Relaxed structures: Pnnm PtO2(110) on F-43m CdTe(110)

3 cells of PtO2(110) on 2 of CdTe(110), with [1-10] along [001]; the film is strained by +2.3% and −2.5% in the plane and +0.7% along its normal. The learned potential PET-MAD placed the film on the substrate, for up to three pairs of terminations. DFT then relaxed up to 6 Å on each side of the interface, with the rest of the substrate held and the rest of the film rigid, and the same atoms of each slab alone.

The interface (20 Cd, 84 O, 42 Pt and 20 Te atoms), relaxed in r2SCAN+rVV10:
166
Lattice="0 6.5269 0 -9.2304 0 0 0 0 57.6" pbc="T T F"
Te -4.618 5.041 6.823
Te -0.002 5.041 6.823
Cd -6.927 3.733 7.63
Cd -2.311 3.733 7.63
Cd -4.616 6.459 9.243
Cd -0.001 6.459 9.243
Te -6.926 1.579 9.371
Te -2.31 1.579 9.371
Cd -6.923 3.264 11.634
Cd -2.308 3.264 11.634
Te -4.615 4.895 11.634
Te 0 4.895 11.634
Cd -4.615 0 13.941
Cd 0 0 13.941
Te -6.923 1.632 13.941
Te -2.308 1.632 13.941
Cd -6.923 3.264 16.249
Cd -2.308 3.264 16.249
Te -4.615 4.895 16.249
Te 0 4.895 16.249
Cd -4.615 0 18.557
Cd 0 0 18.557
Te -6.923 1.632 18.557
Te -2.308 1.632 18.557
Cd -6.923 3.264 20.864
Cd -2.308 3.264 20.864
Te -4.615 4.895 20.864
Te 0 4.895 20.864
Cd -4.615 0 23.172
Cd 0 0 23.172
Te -6.923 1.632 23.172
Te -2.308 1.632 23.172
Te -4.619 4.548 25.096
Cd -7.056 3.268 25.545
Cd -2.183 3.267 25.547
Te -0.004 4.993 25.53
Cd -4.625 5.847 27.466
Te -6.612 1.361 27.587
Te -2.636 1.361 27.587
Cd -0.008 0.309 27.746
O -6.128 5.023 28.996
O -3.123 5.023 28.996
O -0.011 5.051 28.99
O -7.734 2.933 29.93
O -4.626 2.914 29.859
O -1.517 2.933 29.931
Pt -6.185 1.656 30.17
Pt -3.066 1.657 30.17
Pt -0.01 1.665 30.269
Pt -7.697 4.92 30.264
Pt -4.626 4.882 30.298
Pt -1.554 4.92 30.264
O -4.625 0.39 30.451
O -7.702 0.39 30.552
O -1.549 0.39 30.552
O -6.178 4.591 31.523
O -3.074 4.591 31.523
O -0.011 4.628 31.504
O -6.152 1.974 32.235
O -3.1 1.974 32.235
O -0.011 2.016 32.283
O -4.626 6.208 33.141
O -7.703 6.207 33.164
O -1.549 6.207 33.164
Pt -7.697 1.681 33.477
Pt -4.626 1.682 33.471
Pt -1.555 1.681 33.477
Pt -6.165 4.947 33.473
Pt -3.087 4.947 33.473
Pt -0.011 4.949 33.474
O -7.7 3.688 33.787
O -4.626 3.689 33.779
O -1.552 3.688 33.787
O -6.165 1.351 34.707
O -3.088 1.351 34.707
O -0.011 1.351 34.707
O -6.164 5.298 35.448
O -3.087 5.298 35.448
O -0.011 5.298 35.448
O -7.703 2.944 36.358
O -4.626 2.944 36.358
O -1.549 2.944 36.358
Pt -6.164 1.684 36.684
Pt -3.088 1.684 36.684
Pt -0.011 1.684 36.684
Pt -7.703 4.948 36.684
Pt -4.626 4.948 36.684
Pt -1.549 4.948 36.684
O -7.702 0.425 37.01
O -4.625 0.425 37.01
O -1.549 0.425 37.01
O -6.165 4.597 37.921
O -3.088 4.597 37.921
O -0.011 4.597 37.921
O -6.164 2.017 38.661
O -3.087 2.017 38.661
O -0.011 2.017 38.661
O -7.703 6.19 39.572
O -4.626 6.19 39.572
O -1.549 6.19 39.572
Pt -7.703 1.667 39.898
Pt -4.626 1.667 39.898
Pt -1.549 1.667 39.898
Pt -6.164 4.931 39.898
Pt -3.088 4.931 39.898
Pt -0.011 4.931 39.898
O -7.702 3.672 40.224
O -4.625 3.672 40.224
O -1.549 3.672 40.224
O -6.165 1.317 41.134
O -3.088 1.317 41.134
O -0.011 1.317 41.134
O -6.164 5.264 41.875
O -3.087 5.264 41.875
O -0.011 5.264 41.875
O -7.703 2.91 42.785
O -4.626 2.91 42.785
O -1.549 2.91 42.785
Pt -6.164 1.65 43.111
Pt -3.088 1.65 43.111
Pt -0.011 1.65 43.111
Pt -7.703 4.914 43.111
Pt -4.626 4.914 43.111
Pt -1.549 4.914 43.111
O -7.702 0.391 43.437
O -4.625 0.391 43.437
O -1.549 0.391 43.437
O -6.165 4.563 44.348
O -3.088 4.563 44.348
O -0.011 4.563 44.348
O -6.164 1.983 45.088
O -3.087 1.983 45.088
O -0.011 1.983 45.088
O -7.704 6.183 46.005
O -4.627 6.183 46.005
O -1.55 6.183 46.005
Pt -7.702 1.663 46.324
Pt -4.626 1.663 46.324
Pt -1.549 1.663 46.324
Pt -6.165 4.923 46.323
Pt -3.088 4.923 46.323
Pt -0.011 4.923 46.323
O -7.702 3.656 46.654
O -4.625 3.656 46.654
O -1.548 3.656 46.654
O -6.163 1.346 47.567
O -3.086 1.346 47.567
O -0.009 1.346 47.567
O -6.166 5.268 48.269
O -3.089 5.268 48.269
O -0.013 5.268 48.269
Pt -6.167 1.814 49.54
Pt -3.09 1.814 49.54
Pt -0.013 1.814 49.54
O -7.704 3.084 49.545
O -4.627 3.084 49.545
O -1.551 3.084 49.545
Pt -7.705 5.089 49.55
Pt -4.628 5.089 49.55
Pt -1.551 5.089 49.55
O -7.703 0.555 49.833
O -4.626 0.555 49.833
O -1.55 0.555 49.833
O -6.166 4.985 50.773
O -3.089 4.985 50.773
O -0.012 4.985 50.773

The strained slab of Pnnm PtO2(110) alone (84 O and 42 Pt atoms), relaxed in r2SCAN+rVV10:
126
Lattice="0 6.5269 0 -9.2304 0 0 0 0 35.84" pbc="T T F"
O -6.167 4.898 7.016
O -3.09 4.898 7.016
O -0.013 4.898 7.016
O -7.705 2.829 7.994
O -4.629 2.829 7.994
O -1.552 2.829 7.994
O -7.706 0.32 8.128
O -4.629 0.32 8.128
O -1.552 0.32 8.128
Pt -7.706 4.839 8.244
Pt -4.628 4.838 8.244
Pt -1.552 4.839 8.244
Pt -6.167 1.575 8.306
Pt -3.09 1.575 8.306
Pt -0.014 1.575 8.307
O -6.167 4.702 9.518
O -3.09 4.702 9.518
O -0.013 4.702 9.519
O -6.167 2.056 10.28
O -3.09 2.055 10.28
O -0.013 2.056 10.28
O -7.705 6.289 11.129
O -4.628 6.289 11.129
O -1.551 6.289 11.129
Pt -7.705 1.754 11.511
Pt -4.628 1.754 11.511
Pt -1.551 1.754 11.511
Pt -6.167 5.019 11.48
Pt -3.09 5.019 11.48
Pt -0.013 5.019 11.48
O -7.705 3.765 11.813
O -4.628 3.765 11.813
O -1.551 3.765 11.813
O -6.167 1.416 12.728
O -3.09 1.416 12.728
O -0.013 1.416 12.728
O -6.166 5.363 13.469
O -3.089 5.363 13.469
O -0.013 5.363 13.469
O -7.705 3.009 14.379
O -4.628 3.009 14.379
O -1.551 3.009 14.379
Pt -6.166 1.749 14.705
Pt -3.09 1.749 14.705
Pt -0.013 1.749 14.705
Pt -7.705 5.013 14.706
Pt -4.628 5.013 14.706
Pt -1.551 5.013 14.706
O -7.704 0.49 15.031
O -4.628 0.49 15.031
O -1.551 0.49 15.031
O -6.167 4.662 15.942
O -3.09 4.662 15.942
O -0.013 4.662 15.942
O -6.166 2.082 16.682
O -3.089 2.082 16.682
O -0.013 2.082 16.682
O -7.705 6.255 17.593
O -4.628 6.255 17.593
O -1.551 6.255 17.593
Pt -7.705 1.733 17.919
Pt -4.628 1.733 17.919
Pt -1.551 1.733 17.919
Pt -6.166 4.996 17.919
Pt -3.09 4.996 17.919
Pt -0.013 4.996 17.919
O -7.704 3.737 18.245
O -4.628 3.737 18.245
O -1.551 3.737 18.245
O -6.167 1.382 19.155
O -3.09 1.382 19.155
O -0.013 1.382 19.155
O -6.166 5.329 19.896
O -3.089 5.329 19.896
O -0.013 5.329 19.896
O -7.705 2.975 20.806
O -4.628 2.975 20.806
O -1.551 2.975 20.806
Pt -6.166 1.716 21.132
Pt -3.09 1.716 21.132
Pt -0.013 1.716 21.132
Pt -7.705 4.979 21.132
Pt -4.628 4.979 21.132
Pt -1.551 4.979 21.132
O -7.704 0.456 21.458
O -4.628 0.456 21.458
O -1.551 0.456 21.458
O -6.167 4.628 22.369
O -3.09 4.628 22.369
O -0.013 4.628 22.369
O -6.166 2.049 23.109
O -3.089 2.049 23.109
O -0.013 2.049 23.109
O -7.706 6.248 24.026
O -4.629 6.248 24.026
O -1.552 6.248 24.026
Pt -7.704 1.728 24.345
Pt -4.628 1.728 24.345
Pt -1.551 1.728 24.345
Pt -6.167 4.988 24.344
Pt -3.09 4.988 24.344
Pt -0.013 4.988 24.344
O -7.704 3.721 24.675
O -4.627 3.721 24.675
O -1.55 3.721 24.675
O -6.165 1.411 25.588
O -3.088 1.411 25.588
O -0.012 1.411 25.588
O -6.168 5.333 26.29
O -3.091 5.333 26.29
O -0.015 5.333 26.29
Pt -6.169 1.88 27.561
Pt -3.092 1.88 27.561
Pt -0.015 1.88 27.561
O -7.706 3.15 27.566
O -4.629 3.15 27.566
O -1.553 3.15 27.566
Pt -7.707 5.154 27.571
Pt -4.63 5.154 27.571
Pt -1.553 5.154 27.571
O -7.705 0.62 27.854
O -4.628 0.62 27.854
O -1.552 0.62 27.854
O -6.168 5.05 28.794
O -3.091 5.05 28.794
O -0.014 5.05 28.794
